Relaxed structures from a DFT study of an As dangling bond (backed by two Ga and one As) near the interface of Al2O3 on As-terminated GaAs(001)

They can include metastable forms and reference structures, such as a clean host or a free molecule. Learned potentials proposed many of the starting structures, and made any amorphous part.

A reaction's end (Al56As56Ga48H5O78, charge +1), relaxed in r2SCAN:
243
Lattice="11.3358 0 0 0 11.3358 0 -0.0883 -0.3394 31.3893" pbc="T T T"
As 9.644 3.494 0.059
As 3.633 3.525 0.277
As 1.126 6.537 0.272
As 7.549 7.325 0.306
As 0.878 0.413 0.378
H 0.061 5.483 0.533
As 10.332 10.033 0.558
As 4.865 10.165 0.736
As 6.576 0.6 0.916
Ga 8.587 5.306 1.405
Ga 11.184 2.534 1.624
Ga 5.394 2.691 1.749
Ga 2.719 5.288 1.689
Ga 0.052 8.087 1.809
Ga 5.912 8.199 1.876
Ga 2.771 11.038 1.881
Ga 8.59 10.958 2.079
As 7.087 3.991 2.999
As 4.255 6.758 3.042
As 9.858 6.701 3.124
As 1.334 3.872 3.155
As 1.46 9.504 3.247
As 4.141 1.183 3.281
As 9.954 1.181 3.292
As 7.161 9.557 3.452
Ga 5.672 5.353 4.489
Ga 8.433 2.597 4.569
Ga 11.293 5.319 4.558
Ga 2.894 8.095 4.608
Ga 0.027 10.994 4.625
Ga 2.734 2.567 4.677
Ga 8.572 8.067 4.716
Ga 5.625 11.063 4.658
As 7.076 1.144 6.02
As 9.878 3.949 6.025
As 4.25 3.978 5.987
As 1.42 6.712 5.993
As 7.052 6.707 6.041
As 4.239 9.583 6.03
As 9.963 9.574 6.05
As 1.397 1.079 6.073
Ga 11.293 2.506 7.439
Ga 5.648 2.558 7.417
Ga 2.84 5.349 7.442
Ga 0.051 8.156 7.432
Ga 5.675 8.184 7.437
Ga 8.509 11.022 7.415
Ga 8.484 5.332 7.468
Ga 2.834 11.002 7.466
As 4.265 1.117 8.838
As 1.408 3.918 8.838
As 9.931 6.769 8.836
As 7.099 9.607 8.842
As 9.902 1.091 8.87
As 7.067 3.925 8.873
As 4.249 6.783 8.857
As 1.424 9.577 8.874
Ga 2.837 2.516 10.26
Ga 8.483 2.509 10.283
Ga -0.005 5.337 10.254
Ga 5.68 5.383 10.265
Ga 2.844 8.182 10.297
Ga 8.526 8.185 10.254
Ga -0.011 10.989 10.273
Ga 5.704 11.059 10.253
As 4.277 9.65 11.649
As 1.425 1.077 11.655
As 7.115 1.096 11.734
As 4.267 3.962 11.656
As 9.868 3.971 11.679
As 1.415 6.734 11.685
As 7.13 6.765 11.691
As 9.902 9.584 11.711
Ga 11.278 2.496 12.996
Ga 5.739 8.269 13.02
Ga 5.72 2.603 13.076
Ga 2.857 5.343 13.11
Ga 11.297 8.11 13.087
Ga 2.877 11.044 13.098
Ga 8.486 5.354 13.207
Ga 8.528 11.003 13.185
As 1.397 3.832 14.399
As 4.359 6.85 14.416
As 1.432 9.52 14.414
As 9.986 1.116 14.518
As 4.29 1.225 14.453
As 9.945 6.751 14.646
As 7.064 9.582 14.595
As 7.082 3.919 14.657
Ga 2.922 8.245 15.846
Ga 5.697 -0.153 15.886
Ga 2.781 2.473 15.944
Ga 11.264 5.098 15.929
Ga 0.169 11.014 15.854
Ga 5.597 5.405 15.979
Ga 8.576 2.456 16.056
Ga 8.552 8.245 16.09
As 2.07 6.1 16.821
As 9.713 10.074 17.134
As 3.751 10.237 17.14
As 3.711 4.429 17.272
As 1.887 0.628 17.376
As 7.097 1.042 17.515
As 10.172 3.607 17.488
As 7.097 6.716 17.516
H 6.034 2.144 17.724
Al 8.7 5.18 18.602
H 0.878 6.208 18.823
H 0.181 6.217 19.156
Al 10.023 9.828 19.443
Al 4.233 10.25 19.511
O 9.722 6.083 19.727
Al 6.371 7.384 19.735
O 10.865 8.312 19.993
O 5.049 8.715 20.018
O 5.314 0.278 20.09
O 8.17 4.304 20.146
O 8.389 10.118 20.112
O 2.229 7.498 20.217
O 2.56 10.312 20.169
Al 7.251 0.1 20.337
O 2.702 1.962 20.28
O 5.441 3.234 20.417
O 5.103 6.235 20.435
Al 1.18 9.057 20.402
O 0.054 10.633 20.413
Al 1.461 0.549 20.462
O 8.221 1.583 20.577
Al 4.42 1.772 20.588
O 0.233 1.928 20.632
O 0.295 4.565 20.726
O 2.792 4.672 20.747
Al 1.471 5.9 20.71
Al 3.918 7.533 20.71
Al 7.208 3.052 20.825
O 7.723 7.728 20.804
Al 1.505 3.243 20.974
Al 9.846 4.72 20.98
Al 9.563 7.404 20.958
Al 4.539 4.684 21.127
Al 9.956 1.635 21.312
Al 7.844 9.204 21.899
O 9.648 3.235 22.097
O 7.19 10.891 22.138
O 9.679 6.035 22.199
O 9.581 8.882 22.173
O 1.053 9.039 22.178
O 1.756 0.59 22.312
O 4.379 1.671 22.353
O 3.748 7.688 22.446
Al 10.918 10.095 22.415
O 10.116 0.369 22.509
O 1.298 6.349 22.465
O 6.973 2.896 22.602
O 4.794 4.521 22.842
O 1.491 3.414 22.907
O 4.145 10.221 22.925
Al 3.393 0.36 23.041
Al 2.051 7.875 23.021
O 6.658 8.496 23.179
Al 4.915 8.78 23.277
Al 8.526 3.037 23.446
Al 5.42 2.577 23.458
Al 1.339 1.778 23.601
Al 1.288 5.049 23.676
Al 7.492 0.196 23.776
Al 9.503 5.915 23.926
O 8.612 1.521 24.25
O 11.191 10.312 24.209
O 5.988 0.917 24.373
O 8.462 4.488 24.388
O 2.738 1.106 24.515
O 8.724 7.376 24.476
Al 10.028 0.387 24.557
O -0.053 1.78 24.621
Al 4.571 5.047 24.58
O 11.081 5.353 24.641
O 2.729 5.615 24.57
O 8.638 10.388 24.576
O 2.042 8.461 24.676
Al 6.714 7.649 24.839
O 4.933 3.312 24.949
O 4.903 8.223 24.949
O 6.259 5.917 25.025
Al 9.095 8.866 25.365
Al 0.764 9.493 25.415
Al 3.465 8.989 25.821
Al 7.472 4.882 25.853
Al 5.597 0.352 26.015
O 4.239 10.579 25.962
Al 2.844 0.527 26.206
O 7.544 8.505 26.281
O 10.71 8.726 26.306
Al -0.037 1.97 26.405
Al 2.705 6.03 26.365
O 1.902 10.323 26.407
O 10.285 0.496 26.515
O 4.114 5.025 26.473
Al 10.808 5.108 26.477
O 8.976 5.611 26.611
Al 4.707 3.378 26.728
O 4.446 1.506 26.845
O 1.692 1.856 26.824
O 6.984 0.052 26.936
O 10.6 3.457 26.967
O 6.529 3.824 26.972
O 1.116 5.607 26.962
O 3.15 7.668 26.976
Al 7.689 8.386 28.007
Al 11.099 8.668 28.126
Al 10.314 0.298 28.288
O 3.746 3.145 28.427
Al 8.823 5.645 28.393
O 7.405 6.717 28.497
Al 1.715 2.351 28.569
O 9.386 8.589 28.633
Al 6.932 0.129 28.654
O 11.186 1.761 28.726
Al 6.801 3.56 28.742
O 10.538 5.503 28.675
O 1.03 7.609 28.693
O 0.183 10.327 28.674
Al 4.435 1.389 28.753
Al 2.952 7.695 28.771
O 8.475 4.005 28.878
Al 1.036 5.728 28.901
O 5.13 -0.248 28.993
O 6.227 1.92 29
O 8.787 -0.005 29.129
O 2.652 0.879 29.067
Al 10.53 3.529 29.059
O 1.053 3.885 29.145
O 2.899 5.885 29.081
O 7.082 9.52 29.239
O 4.834 7.774 29.3
O 5.654 4.848 29.41
O 2.941 9.418 29.382
Al 3.894 4.481 29.636
Al 1.746 10.731 29.556
Al 4.763 9.535 29.736
Al 6.096 6.556 29.752
Al 8.778 9.708 29.978
H 6.863 0.427 30.849

A reaction's end (Al56As56Ga48H5O78, charge +1), relaxed in r2SCAN:
243
Lattice="11.3358 0 0 0 11.3358 0 -0.0883 -0.3394 31.3893" pbc="T T T"
As 9.624 3.469 0.042
As 3.636 3.522 0.266
As 1.118 6.528 0.266
As 7.542 7.313 0.31
As 0.87 0.405 0.378
H 0.052 5.473 0.507
As 10.326 10.023 0.555
As 4.854 10.156 0.738
As 6.564 0.589 0.92
Ga 8.577 5.284 1.401
Ga 11.159 2.523 1.627
Ga 2.702 5.27 1.693
Ga 5.38 2.677 1.76
Ga 0.037 8.068 1.814
Ga 5.894 8.181 1.879
Ga 2.754 11.021 1.891
Ga 8.575 10.94 2.084
As 7.072 3.974 3.008
As 4.233 6.74 3.052
As 9.84 6.679 3.126
As 1.314 3.852 3.158
As 4.123 1.166 3.289
As 9.935 1.164 3.299
As 1.438 9.486 3.255
As 7.141 9.538 3.455
Ga 5.647 5.329 4.502
Ga 8.409 2.573 4.584
Ga 11.269 5.295 4.566
Ga 2.865 8.072 4.623
Ga 0 10.972 4.639
Ga 2.709 2.544 4.689
Ga 8.545 8.043 4.722
Ga 5.603 11.038 4.67
As 7.048 1.119 6.037
As 9.851 3.927 6.04
As 4.223 3.951 6.006
As 1.39 6.684 6.011
As 4.211 9.561 6.046
As 1.37 1.056 6.087
As 7.024 6.683 6.053
As 9.933 9.548 6.063
Ga 5.617 2.524 7.44
Ga 0.01 8.125 7.45
Ga 8.475 10.991 7.434
Ga 11.262 2.48 7.456
Ga 2.806 5.318 7.463
Ga 8.447 5.305 7.485
Ga 5.64 8.154 7.452
Ga 2.801 10.975 7.485
As 4.229 1.085 8.869
As 9.869 1.062 8.889
As 1.372 3.887 8.867
As 7.032 3.896 8.898
As 9.887 6.74 8.865
As 4.215 6.752 8.88
As 1.389 9.54 8.888
As 7.059 9.573 8.866
Ga 2.798 2.482 10.292
Ga 8.449 2.478 10.305
Ga 5.635 5.344 10.293
Ga 11.284 5.306 10.276
Ga 2.803 8.148 10.316
Ga 8.471 8.148 10.288
Ga 11.287 10.946 10.282
Ga 5.659 11.014 10.283
As 1.379 1.027 11.677
As 4.219 3.937 11.701
As 9.832 3.937 11.71
As 1.375 6.699 11.71
As 7.063 6.734 11.738
As 4.227 9.601 11.691
As 9.859 9.553 11.733
As 7.074 1.06 11.751
Ga 11.24 2.441 13.008
Ga 5.676 2.56 13.098
Ga 11.254 8.076 13.1
Ga 5.657 8.211 13.088
Ga 2.826 11.001 13.132
Ga 2.785 5.302 13.155
Ga 8.437 5.321 13.231
Ga 8.48 10.971 13.204
As 1.357 3.756 14.439
As 9.936 1.088 14.54
As 4.251 1.18 14.485
As 4.261 6.792 14.533
As 1.359 9.496 14.463
As 7.023 9.533 14.615
As 7.028 3.879 14.682
As 9.901 6.721 14.658
Ga 11.201 5.012 15.879
Ga 2.835 8.224 15.919
Ga 0.095 10.983 15.902
Ga 5.669 11.139 15.9
Ga 2.794 2.48 15.991
Ga 5.486 5.285 16.031
Ga 8.526 2.428 16.081
Ga 8.533 8.216 16.101
As 1.939 6.009 17.07
As 9.561 10.139 17.132
As 3.696 10.22 17.166
As 1.83 0.614 17.412
As 10.138 3.571 17.503
As 3.728 4.291 17.466
As 7.076 6.664 17.487
As 7.038 1.019 17.555
H 5.937 2.102 17.734
H 1.248 5.963 18.46
Al 8.731 5.202 18.59
H 2.307 7.279 19.048
Al 10.017 9.844 19.391
Al 4.26 10.268 19.501
O 9.776 6.107 19.696
Al 6.462 7.381 19.69
O 10.94 8.338 19.935
O 2.321 7.44 20.046
O 5.114 8.737 19.998
O 5.312 0.289 20.103
O 8.403 10.124 20.119
O 8.196 4.347 20.161
O 2.576 10.296 20.168
Al 7.274 0.13 20.284
O 2.737 1.991 20.263
Al 1.478 0.6 20.38
O 5.494 3.246 20.423
O 5.18 6.245 20.442
Al 1.136 9.197 20.389
O 0.044 10.687 20.394
O 8.263 1.603 20.563
Al 4.454 1.798 20.578
O 0.256 1.965 20.605
O 0.348 4.588 20.635
Al 4.057 7.552 20.723
Al 7.258 3.071 20.824
O 2.86 4.677 20.793
Al 1.536 5.837 20.777
O 7.781 7.734 20.789
Al 9.882 4.75 20.941
Al 9.623 7.417 20.921
Al 1.541 3.239 20.96
Al 4.617 4.689 21.134
Al 9.985 1.66 21.292
Al 7.883 9.235 21.856
O 9.695 3.266 22.078
O 9.628 8.904 22.135
O 1.075 9.043 22.142
O 7.218 10.919 22.118
O 9.761 6.059 22.179
O 1.769 0.63 22.269
O 4.4 1.709 22.348
O 3.735 7.742 22.403
Al 10.929 10.131 22.419
O 10.145 0.404 22.502
O 1.353 6.385 22.451
O 7.015 2.907 22.601
O 4.851 4.57 22.846
O 1.491 3.449 22.889
O 4.143 10.251 22.895
Al 3.401 0.396 23.012
Al 2.066 7.921 23.044
O 6.673 8.52 23.146
Al 4.939 8.831 23.265
Al 8.574 3.063 23.435
Al 5.468 2.573 23.465
Al 1.343 1.799 23.581
Al 1.315 5.075 23.693
Al 7.529 0.219 23.753
Al 9.535 5.945 23.906
O 8.642 1.546 24.244
O 11.232 10.344 24.197
O 6.023 0.932 24.363
O 8.496 4.519 24.37
O 8.745 7.406 24.446
O 2.743 1.124 24.492
Al 10.055 0.416 24.566
O -0.033 1.809 24.621
Al 4.608 5.065 24.581
O 11.112 5.398 24.635
O 2.758 5.652 24.563
O 8.673 10.407 24.558
O 2.052 8.498 24.681
Al 6.737 7.667 24.812
O 4.95 3.322 24.938
O 4.912 8.24 24.919
O 6.288 5.939 25.019
Al 9.11 8.885 25.36
Al 0.779 9.533 25.43
Al 7.503 4.903 25.844
Al 3.486 9.016 25.822
O 4.266 10.601 25.927
Al 5.625 0.369 26.007
Al 2.869 0.557 26.19
O 7.557 8.522 26.263
O 10.725 8.753 26.298
Al -0.015 1.992 26.414
Al 2.735 6.045 26.372
O 1.935 10.35 26.408
O 10.313 0.505 26.5
O 4.143 5.04 26.46
Al 10.828 5.138 26.488
O 8.994 5.645 26.599
Al 4.731 3.391 26.721
O 4.468 1.519 26.833
O 1.721 1.884 26.809
O 7.006 0.061 26.93
O 10.608 3.481 26.943
O 6.555 3.837 26.955
O 1.146 5.62 26.954
O 3.176 7.688 26.968
Al 7.697 8.404 27.994
Al 11.111 8.679 28.127
Al 10.33 0.309 28.278
O 3.756 3.159 28.415
Al 8.838 5.671 28.384
O 7.413 6.736 28.484
Al 1.745 2.375 28.559
O 10.557 5.527 28.646
O 9.396 8.6 28.619
Al 6.948 0.14 28.651
O 11.204 1.779 28.686
Al 6.821 3.576 28.733
O 1.048 7.623 28.682
O 0.198 10.339 28.662
Al 4.449 1.403 28.753
Al 2.971 7.711 28.767
O 8.493 4.03 28.862
Al 1.054 5.744 28.907
O 5.143 -0.236 28.984
O 6.242 1.935 28.985
O 8.805 0.008 29.116
O 2.665 0.893 29.058
Al 10.539 3.542 29.065
O 1.062 3.9 29.136
O 2.919 5.898 29.068
O 7.099 9.537 29.228
O 4.847 7.792 29.289
O 5.667 4.859 29.391
O 2.951 9.434 29.371
Al 3.91 4.491 29.637
Al 1.756 10.748 29.559
Al 6.107 6.569 29.746
Al 4.769 9.551 29.739
Al 8.791 9.722 29.971
H 6.854 0.417 30.852

A reaction's end (Al56As56Ga48H5O78, charge +1), relaxed in r2SCAN:
243
Lattice="11.3358 0 0 0 11.3358 0 -0.0883 -0.3394 31.3893" pbc="T T T"
As 9.616 3.46 0.051
As 3.625 3.512 0.278
As 1.109 6.519 0.276
As 7.537 7.308 0.316
As 0.865 0.405 0.386
H 0.044 5.464 0.527
As 10.324 10.023 0.564
As 4.852 10.153 0.746
As 6.562 0.586 0.925
Ga 8.574 5.279 1.4
Ga 11.158 2.52 1.629
Ga 2.7 5.267 1.697
Ga 5.378 2.674 1.76
Ga 0.034 8.067 1.815
Ga 5.894 8.178 1.883
Ga 2.753 11.02 1.89
Ga 8.573 10.939 2.087
As 7.07 3.972 3.005
As 4.233 6.738 3.049
As 9.837 6.677 3.123
As 1.312 3.85 3.159
As 4.122 1.165 3.289
As 9.935 1.162 3.3
As 1.44 9.483 3.251
As 7.141 9.537 3.457
Ga 5.647 5.328 4.495
Ga 8.409 2.574 4.576
Ga 11.268 5.296 4.56
Ga 2.867 8.072 4.615
Ga 0.003 10.97 4.631
Ga 2.709 2.544 4.684
Ga 8.547 8.04 4.716
Ga 5.602 11.038 4.663
As 7.049 1.121 6.025
As 9.851 3.927 6.031
As 4.225 3.952 5.997
As 1.393 6.685 5.999
As 7.025 6.681 6.045
As 4.211 9.562 6.036
As 1.372 1.055 6.08
As 9.941 9.542 6.052
Ga 5.62 2.526 7.426
Ga 11.264 2.482 7.44
Ga 2.808 5.321 7.448
Ga 0.019 8.123 7.44
Ga 5.641 8.155 7.436
Ga 8.482 10.99 7.408
Ga 8.45 5.304 7.473
Ga 2.805 10.977 7.473
As 1.375 3.89 8.848
As 7.07 9.576 8.838
As 4.234 1.088 8.853
As 9.871 1.059 8.863
As 7.033 3.897 8.885
As 9.897 6.734 8.85
As 4.215 6.756 8.862
As 1.397 9.542 8.878
Ga 5.675 11.018 10.249
Ga 2.801 2.491 10.269
Ga 8.452 2.469 10.276
Ga 11.29 5.3 10.265
Ga 5.634 5.35 10.271
Ga 2.813 8.151 10.304
Ga 8.481 8.151 10.255
Ga 11.292 10.954 10.258
As 1.386 1.032 11.649
As 7.078 1.063 11.732
As 4.221 3.942 11.678
As 9.839 3.908 11.688
As 1.377 6.702 11.692
As 7.081 6.737 11.698
As 4.266 9.602 11.66
As 9.862 9.558 11.704
Ga 11.256 2.431 13.004
Ga 5.679 2.568 13.072
Ga 2.793 5.311 13.133
Ga 11.255 8.09 13.073
Ga 5.692 8.208 13.061
Ga 2.862 11.015 13.072
Ga 8.433 5.298 13.172
Ga 8.486 10.968 13.172
As 1.339 3.782 14.417
As 1.411 9.513 14.381
As 9.904 1.09 14.542
As 4.239 1.206 14.451
As 4.282 6.818 14.476
As 9.879 6.694 14.59
As 7.016 9.579 14.616
As 7.016 3.903 14.652
Ga 0.197 11.078 15.772
Ga 5.619 -0.165 15.894
Ga 11.206 5.045 15.888
Ga 2.831 8.201 15.883
Ga 2.784 2.519 15.959
Ga 5.457 5.309 16.002
Ga 8.42 8.105 16.003
Ga 8.513 2.48 16.058
As 1.898 6.094 16.984
As 10.169 9.498 17.076
H 11.217 8.408 17.176
As 3.692 10.212 17.157
As 1.852 0.634 17.379
As 3.666 4.365 17.424
As 7.059 1.023 17.499
As 10.114 3.602 17.493
As 7.018 6.669 17.517
H 6.036 2.134 17.735
H 1.435 6.349 18.404
Al 8.691 5.212 18.6
Al 10.081 9.854 19.445
Al 4.25 10.275 19.513
O 9.712 6.137 19.7
Al 6.384 7.421 19.739
O 8.46 10.221 19.934
O 10.916 8.334 20.003
O 5.057 8.739 20.026
O 5.335 0.3 20.091
O 8.18 4.344 20.159
O 2.236 7.502 20.25
O 2.587 10.329 20.191
Al 7.293 0.114 20.305
O 2.726 1.992 20.272
Al 1.485 0.585 20.445
O 5.469 3.258 20.427
Al 1.212 9.085 20.424
O 0.087 10.666 20.399
O 5.131 6.27 20.476
O 8.24 1.611 20.578
Al 4.444 1.797 20.588
O 0.255 1.972 20.616
O 0.342 4.646 20.627
Al 3.939 7.561 20.734
Al 7.234 3.078 20.829
O 2.834 4.695 20.817
Al 1.538 5.922 20.803
O 7.733 7.806 20.807
Al 9.875 4.776 20.941
Al 9.589 7.441 20.93
Al 1.526 3.28 20.953
Al 4.586 4.706 21.151
Al 9.979 1.674 21.299
Al 7.838 9.165 22.012
O 9.685 3.282 22.079
O 9.593 8.928 22.147
O 7.247 10.869 22.105
O 9.715 6.076 22.186
O 1.064 9.07 22.196
O 1.77 0.623 22.302
O 4.396 1.7 22.355
Al 10.933 10.133 22.422
O 10.149 0.409 22.498
O 1.304 6.372 22.522
O 3.746 7.716 22.469
O 7.002 2.911 22.604
O 1.471 3.447 22.897
O 4.839 4.531 22.867
O 4.167 10.251 22.932
Al 3.406 0.389 23.039
Al 2.051 7.906 23.052
O 6.644 8.495 23.23
Al 4.901 8.801 23.319
Al 8.562 3.068 23.433
Al 5.439 2.612 23.457
Al 1.34 1.803 23.594
Al 7.514 0.223 23.75
Al 1.295 5.06 23.721
Al 9.522 5.943 23.919
O 8.633 1.544 24.232
O 11.2 10.339 24.216
O 6.011 0.928 24.36
O 8.476 4.516 24.38
O 2.741 1.13 24.511
O 8.742 7.406 24.469
Al 10.043 0.414 24.569
O -0.04 1.804 24.633
Al 4.585 5.053 24.608
O 2.747 5.613 24.598
O 8.643 10.4 24.558
O 11.085 5.374 24.661
O 2.04 8.485 24.701
Al 6.697 7.657 24.887
O 4.939 3.314 24.961
O 6.269 5.925 25.05
O 4.892 8.231 24.984
Al 9.097 8.886 25.377
Al 0.763 9.522 25.435
Al 7.489 4.884 25.86
Al 3.454 9.014 25.856
O 4.247 10.598 25.946
Al 5.612 0.366 26.006
Al 2.857 0.552 26.204
O 7.551 8.517 26.296
O 10.71 8.751 26.318
Al -0.027 1.985 26.424
Al 2.721 6.032 26.398
O 1.917 10.342 26.419
O 10.292 0.504 26.51
O 4.135 5.033 26.496
Al 10.81 5.125 26.504
O 8.976 5.628 26.62
Al 4.719 3.381 26.742
O 4.458 1.513 26.848
O 1.707 1.875 26.826
O 6.99 0.057 26.936
O 10.594 3.469 26.969
O 6.544 3.821 26.975
O 1.126 5.61 26.975
O 3.149 7.678 26.995
Al 7.692 8.391 28.024
Al 11.099 8.671 28.141
Al 10.318 0.302 28.287
O 3.741 3.146 28.433
Al 8.822 5.654 28.404
O 7.4 6.723 28.502
Al 1.732 2.364 28.574
O 9.388 8.59 28.644
Al 6.934 0.13 28.656
O 11.195 1.766 28.707
O 10.54 5.514 28.669
O 1.03 7.613 28.707
O 0.185 10.332 28.674
Al 4.437 1.389 28.762
Al 6.807 3.562 28.751
Al 2.951 7.699 28.79
O 8.477 4.015 28.884
Al 1.036 5.732 28.923
O 5.131 -0.249 28.992
O 6.228 1.921 29.003
O 8.792 0.002 29.125
O 2.654 0.881 29.07
Al 10.529 3.529 29.075
O 2.902 5.887 29.089
O 1.05 3.889 29.154
O 7.089 9.53 29.247
O 4.832 7.779 29.308
O 5.653 4.846 29.41
O 2.937 9.424 29.39
Al 3.895 4.48 29.649
Al 1.743 10.739 29.567
Al 4.757 9.54 29.749
Al 6.092 6.556 29.761
Al 8.783 9.721 29.986
H 6.849 0.413 30.857

A reaction's end (Al56As56Ga48H5O78, charge +1), relaxed in r2SCAN:
243
Lattice="11.3358 0 0 0 11.3358 0 -0.0883 -0.3394 31.3893" pbc="T T T"
As 9.618 3.464 0.065
As 3.623 3.534 0.271
As 1.131 6.543 0.286
As 7.519 7.292 0.323
As 0.861 0.392 0.384
H 0.061 5.485 0.504
As 10.309 10.015 0.557
As 4.843 10.142 0.734
As 6.55 0.581 0.928
Ga 8.559 5.271 1.409
Ga 11.156 2.507 1.634
Ga 2.694 5.27 1.707
Ga 5.363 2.673 1.756
Ga 0.026 8.059 1.826
Ga 5.88 8.167 1.882
Ga 2.745 11.006 1.889
Ga 8.562 10.932 2.084
As 7.06 3.957 3.02
As 4.225 6.729 3.07
As 9.826 6.667 3.137
As 1.308 3.841 3.169
As 9.926 1.148 3.308
As 4.112 1.154 3.292
As 1.43 9.476 3.266
As 7.131 9.526 3.459
Ga 5.639 5.313 4.511
Ga 8.398 2.556 4.59
Ga 11.258 5.281 4.576
Ga 2.854 8.058 4.634
Ga -0.009 10.957 4.648
Ga 2.7 2.528 4.695
Ga 8.535 8.031 4.729
Ga 5.591 11.025 4.673
As 7.04 1.101 6.045
As 4.217 3.931 6.014
As 9.842 3.908 6.048
As 1.382 6.667 6.024
As 1.363 1.039 6.096
As 7.018 6.666 6.061
As 4.204 9.545 6.054
As 9.927 9.529 6.073
Ga 8.469 10.972 7.445
Ga 5.611 2.504 7.454
Ga 11.255 2.462 7.466
Ga 2.801 5.295 7.476
Ga 8.441 5.287 7.495
Ga 0.004 8.104 7.47
Ga 5.632 8.135 7.463
Ga 2.793 10.955 7.496
As 9.866 1.04 8.897
As 4.221 1.062 8.877
As 1.369 3.861 8.878
As 7.027 3.878 8.907
As 4.211 6.729 8.889
As 9.88 6.714 8.878
As 1.383 9.525 8.904
As 7.056 9.55 8.873
Ga 2.793 2.454 10.315
Ga 8.45 2.459 10.317
Ga 5.631 5.323 10.316
Ga 11.285 5.279 10.297
Ga 2.794 8.118 10.335
Ga 8.463 8.122 10.307
Ga 11.284 10.935 10.311
Ga 5.65 10.986 10.294
As 1.383 1.001 11.709
As 7.065 1.041 11.745
As 4.209 3.913 11.706
As 9.837 3.904 11.727
As 1.369 6.672 11.725
As 9.862 9.52 11.742
As 4.23 9.564 11.697
As 7.069 6.705 11.756
Ga 11.274 2.445 13.064
Ga 5.671 2.538 13.111
Ga 11.246 8.05 13.15
Ga 5.635 8.153 13.122
Ga 2.786 5.281 13.189
Ga 2.823 10.94 13.161
Ga 8.471 10.94 13.195
Ga 8.46 5.295 13.258
As 9.902 1.067 14.531
As 4.225 1.158 14.464
As 1.345 3.794 14.495
As 4.223 6.772 14.547
As 1.416 9.387 14.501
As 6.984 9.553 14.606
As 7.019 3.877 14.668
As 9.933 6.659 14.702
Ga 0.165 11.018 15.823
Ga 5.592 11.115 15.922
Ga 2.8 2.465 15.99
Ga 5.461 5.261 16.035
Ga 8.42 8.128 16.045
Ga 8.523 2.441 16.069
Ga 0.023 5.078 16.114
Ga 2.733 7.978 16.118
As 9.83 9.824 17.085
As 3.662 10.151 17.17
H 0.411 7.627 17.267
H 11.238 8.222 17.283
As 1.834 0.597 17.387
As 3.747 4.23 17.439
As 7.085 0.955 17.477
As 10.092 3.558 17.522
As 7.01 6.665 17.504
As 1.926 5.969 17.559
H 6.086 2.07 17.798
Al 8.69 5.211 18.59
Al 10.033 9.881 19.461
Al 4.25 10.296 19.513
O 9.738 6.138 19.657
Al 6.388 7.425 19.725
O 10.896 8.367 19.954
O 5.088 8.771 20.023
O 5.338 0.327 20.078
O 8.405 10.178 20.07
O 2.724 2 20.246
O 8.176 4.371 20.153
O 2.265 7.603 20.205
O 2.584 10.377 20.182
Al 7.26 0.138 20.34
Al 1.483 0.601 20.432
O 5.48 3.274 20.414
O 5.124 6.287 20.434
Al 1.206 9.117 20.39
O 0.068 10.69 20.379
O 8.233 1.625 20.549
Al 1.55 5.937 20.493
Al 4.441 1.826 20.565
O 0.257 1.978 20.601
O 0.341 4.629 20.571
O 2.843 4.693 20.738
Al 3.948 7.593 20.706
Al 7.238 3.101 20.822
O 7.75 7.778 20.774
Al 1.533 3.299 20.917
Al 9.896 4.776 20.904
Al 9.6 7.439 20.896
Al 4.577 4.725 21.113
Al 9.981 1.685 21.277
Al 7.86 9.223 21.9
O 9.684 3.29 22.057
O 9.719 6.079 22.14
O 9.603 8.927 22.133
O 7.216 10.916 22.126
O 1.06 9.091 22.162
O 1.769 0.632 22.285
O 4.396 1.718 22.333
O 1.336 6.372 22.344
O 3.77 7.734 22.438
Al 10.932 10.141 22.399
O 10.133 0.416 22.479
O 7.007 2.93 22.595
O 1.488 3.454 22.842
O 4.835 4.554 22.831
O 4.177 10.273 22.918
Al 3.406 0.404 23.013
Al 2.052 7.889 22.964
O 6.671 8.523 23.17
Al 4.927 8.822 23.271
Al 5.441 2.624 23.436
Al 8.569 3.082 23.418
Al 1.351 1.826 23.559
Al 1.312 5.101 23.572
Al 7.513 0.24 23.76
Al 9.524 5.963 23.86
O 8.638 1.565 24.229
O 11.2 10.353 24.19
O 6.01 0.957 24.357
O 8.496 4.535 24.365
O 8.748 7.411 24.445
Al 10.047 0.427 24.539
O 2.746 1.151 24.488
O 2.73 5.644 24.525
O -0.033 1.82 24.593
Al 4.58 5.076 24.563
O 11.107 5.396 24.564
O 2.045 8.472 24.634
O 8.652 10.425 24.56
Al 6.719 7.678 24.829
O 4.94 3.341 24.933
O 4.915 8.255 24.94
O 6.277 5.946 25.021
Al 9.108 8.898 25.345
Al 0.776 9.509 25.375
Al 7.502 4.916 25.836
Al 3.462 9.019 25.796
O 4.248 10.608 25.934
Al 5.607 0.382 25.99
Al 2.854 0.552 26.17
Al 2.687 6.059 26.319
O 7.564 8.522 26.268
O 10.723 8.758 26.281
Al -0.016 2.006 26.373
O 4.096 5.051 26.447
Al 10.825 5.118 26.374
O 1.918 10.335 26.368
O 10.301 0.538 26.493
O 9.018 5.639 26.607
Al 4.711 3.409 26.709
O 4.455 1.531 26.827
O 1.703 1.866 26.814
O 6.986 0.068 26.919
O 10.628 3.494 26.923
O 1.093 5.649 26.936
O 3.141 7.691 26.948
O 6.541 3.859 26.951
Al 7.708 8.399 27.995
Al 11.114 8.699 28.097
Al 10.326 0.34 28.264
O 3.751 3.164 28.413
Al 8.853 5.653 28.391
O 7.432 6.731 28.496
Al 6.938 0.148 28.636
Al 1.721 2.37 28.556
O 9.405 8.618 28.612
Al 4.441 1.407 28.733
O 11.191 1.8 28.722
Al 6.809 3.578 28.72
O 1.03 7.631 28.679
Al 2.953 7.711 28.745
O 0.192 10.361 28.652
O 10.541 5.508 28.775
O 8.485 4.012 28.862
Al 1.031 5.75 28.88
O 5.138 -0.232 28.988
O 6.233 1.937 28.982
O 8.8 0.03 29.106
O 2.656 0.9 29.067
Al 10.545 3.564 29.095
O 1.074 3.908 29.137
O 2.896 5.908 29.071
O 7.107 9.541 29.227
O 4.845 7.793 29.273
O 5.652 4.862 29.387
O 2.941 9.435 29.362
Al 1.749 10.751 29.547
Al 3.89 4.5 29.623
Al 6.102 6.568 29.733
Al 4.757 9.549 29.723
Al 8.803 9.747 29.944
H 6.842 0.41 30.862
